Relaxed crystal structures

W2Mo2C3 (P63/mmc), relaxed in r2SCAN:
{"group": "P6_3/mmc", "cell": {"a": 2.896, "c": 21.772}, "sites": [["W", "4f", "1/3", "2/3", 0.1847], ["Mo", "4f", "1/3", "2/3", 0.0556], ["C", "2d", "1/3", "2/3", 0.75], ["C", "4f", "1/3", "2/3", 0.619]]}

Mo2Tc2C3 (P63/mmc), relaxed in r2SCAN:
{"group": "P6_3/mmc", "cell": {"a": 2.873, "c": 21.076}, "sites": [["Mo", "4f", "1/3", "2/3", 0.1827], ["Tc", "4f", "1/3", "2/3", 0.0506], ["C", "2d", "1/3", "2/3", 0.75], ["C", "4f", "1/3", "2/3", 0.614]]}

Mo4C3 (P63/mmc), no spin, relaxed in r2SCAN:
{"group": "P6_3/mmc", "cell": {"a": 2.894, "c": 21.711}, "sites": [["Mo", "4f", "1/3", "2/3", 0.185], ["Mo", "4f", "1/3", "2/3", 0.0558], ["C", "2d", "1/3", "2/3", 0.75], ["C", "4f", "1/3", "2/3", 0.619]]}

Mo2Tc2C3 (P63/mmc), relaxed in PBEsol:
{"group": "P6_3/mmc", "cell": {"a": 2.854, "c": 20.997}, "sites": [["Mo", "4f", "1/3", "2/3", 0.1827], ["Tc", "4f", "1/3", "2/3", 0.0507], ["C", "2d", "1/3", "2/3", 0.75], ["C", "4f", "1/3", "2/3", 0.614]]}

Cu2C3Se2 (P21/m), relaxed in r2SCAN:
{"group": "P2_1/m", "cell": {"a": 7.403, "b": 4.177, "c": 15.362, "beta": 97}, "sites": [["C", "4f", 0.0833, 0.0827, -0.0002], ["C", "4f", 0.4166, 0.0827, -0.0002], ["C", "4f", 0.7501, 0.0827, 0.0005], ["Se", "2e", 0.1045, 0.25, 0.4203], ["Se", "2e", 0.6048, 0.25, 0.4202], ["Se", "2e", 0.3081, 0.75, 0.2363], ["Se", "2e", 0.8079, 0.75, 0.2358], ["Cu", "2e", 0.0829, 0.75, 0.3359], ["Cu", "2e", 0.5837, 0.75, 0.3359], ["Cu", "2e", 0.3289, 0.25, 0.3187], ["Cu", "2e", 0.8289, 0.25, 0.3183]]}

Cu2C3Se2 (P-3m1), relaxed in r2SCAN:
{"group": "P-3m1", "cell": {"a": 4.164, "c": 15.914}, "sites": [["C", "6g", 0.3333, 0, 0], ["Se", "2d", "1/3", "2/3", 0.2293], ["Cu", "2d", "2/3", "1/3", 0.241], ["Cu", "2d", "1/3", "2/3", 0.3788], ["Se", "2c", 0, 0, 0.4249]]}

CuSe (P-3m1), no spin, relaxed in r2SCAN:
{"group": "P-3m1", "cell": {"a": 3.904, "c": 11.94}, "sites": [["Se", "2d", "1/3", "2/3", 0.1395], ["Cu", "2d", "2/3", "1/3", 0.0683], ["Cu", "2d", "1/3", "2/3", 0.3392], ["Se", "2c", 0, 0, 0.3985]]}

W2Mo2C3 (Pmn21), relaxed in r2SCAN:
{"group": "Pmn2_1", "cell": {"a": 2.923, "b": 10.661, "c": 5.081}, "sites": [["W", "2a", 0, 0.0021, 0], ["W", "2a", 0, 0.7375, 0.0019], ["Mo", "2a", 0, 0.2684, -0.0011], ["Mo", "2a", 0, 0.4974, 0.3193], ["C", "2a", 0, 0.1291, 0.667], ["C", "2a", 0, 0.8643, 0.6676], ["C", "2a", 0, 0.3844, 0.6604]]}

W2Mo2C3 (Pmn21), no spin, relaxed in r2SCAN:
{"group": "Pmn2_1", "cell": {"a": 2.975, "b": 10.336, "c": 5.147}, "sites": [["W", "2a", 0, 0.0012, 0], ["W", "2a", 0, 0.7307, -0.0095], ["Mo", "2a", 0, 0.2737, 0.0125], ["Mo", "2a", 0, 0.5011, 0.3187], ["C", "2a", 0, 0.132, 0.333], ["C", "2a", 0, 0.8626, 0.3366], ["C", "2a", 0, 0.3875, 0.6593]]}

C3Bi2Se2 (P-3m1), relaxed in r2SCAN:
{"group": "P-3m1", "cell": {"a": 4.218, "c": 20.385}, "sites": [["C", "6g", 0.3333, 0, 0], ["Se", "2d", "1/3", "2/3", 0.1782], ["Bi", "2d", "2/3", "1/3", 0.2552], ["Se", "2c", 0, 0, 0.3446], ["Bi", "2d", "1/3", "2/3", 0.451]]}

C3Bi2Se2 (C2/m), no spin, relaxed in r2SCAN:
{"group": "C2/m", "cell": {"a": 7.386, "b": 4.259, "c": 20.154, "beta": 94.69}, "sites": [["C", "4g", 0, 0.3333, 0], ["C", "8j", 0.1666, 0.1667, 0], ["Se", "4i", 0.3595, 0, 0.1817], ["Bi", "4i", 0.691, 0, 0.2569], ["Se", "4i", 0.0581, 0, 0.3482], ["Bi", "4i", 0.3191, 0, 0.4536]]}

C3Bi2Se2 (C2/m), relaxed in r2SCAN:
{"group": "C2/m", "cell": {"a": 7.371, "b": 4.248, "c": 41.074, "beta": 94.73}, "sites": [["Bi", "4i", 0.1735, 0, 0.0295], ["Se", "4i", 0.59, 0, 0.0664], ["C", "8j", 0.5085, 0.1667, 0.1546], ["C", "8j", 0.6752, 0.3333, 0.1546], ["C", "8j", 0.3419, 0.3333, 0.1546], ["Se", "4i", 0.0505, 0, 0.2436], ["Bi", "4i", 0.4005, 0, 0.28], ["Se", "4i", 0.7549, 0, 0.3268], ["Bi", "4i", 0.1092, 0, 0.3726], ["Se", "4i", 0.4594, 0, 0.4098], ["Bi", "4i", 0.8237, 0, 0.4787]]}

Mo2Tc2C3 (P-6m2), relaxed in r2SCAN:
{"group": "P-6m2", "cell": {"a": 2.874, "c": 21.052}, "sites": [["C", "1e", "2/3", "1/3", 0], ["Tc", "2h", "1/3", "2/3", 0.065], ["Tc", "2i", "2/3", "1/3", 0.1661], ["C", "2h", "1/3", "2/3", 0.2288], ["Mo", "2i", "2/3", "1/3", 0.2982], ["C", "2h", "1/3", "2/3", 0.3649], ["Mo", "2i", "2/3", "1/3", 0.4328], ["C", "1d", "1/3", "2/3", 0.5]]}

Mo2Tc2C3 (P-6m2), relaxed in r2SCAN:
{"group": "P-6m2", "cell": {"a": 2.875, "c": 42.072}, "sites": [["C", "1e", "2/3", "1/3", 0], ["Tc", "2h", "1/3", "2/3", 0.0324], ["Tc", "2i", "2/3", "1/3", 0.0826], ["C", "2h", "1/3", "2/3", 0.1151], ["Tc", "2i", "2/3", "1/3", 0.1476], ["Tc", "2h", "1/3", "2/3", 0.1982], ["C", "2i", "2/3", "1/3", 0.2295], ["Mo", "2h", "1/3", "2/3", 0.2644], ["C", "2i", "2/3", "1/3", 0.2976], ["Mo", "2h", "1/3", "2/3", 0.3318], ["C", "2i", "2/3", "1/3", 0.3651], ["Mo", "2h", "1/3", "2/3", 0.3991], ["C", "2i", "2/3", "1/3", 0.4326], ["Mo", "2h", "1/3", "2/3", 0.4664], ["C", "1f", "2/3", "1/3", 0.5]]}

Mo2Tc2C3 (C2/m), relaxed in r2SCAN:
{"group": "C2/m", "cell": {"a": 9.909, "b": 3.248, "c": 5.176, "beta": 102.49}, "sites": [["Mo", "4i", 0.3737, 0, 0.1216], ["Tc", "4i", 0.1503, 0, 0.344], ["C", "2a", 0, 0, 0], ["C", "4i", 0.2438, 0, 0.7432]]}
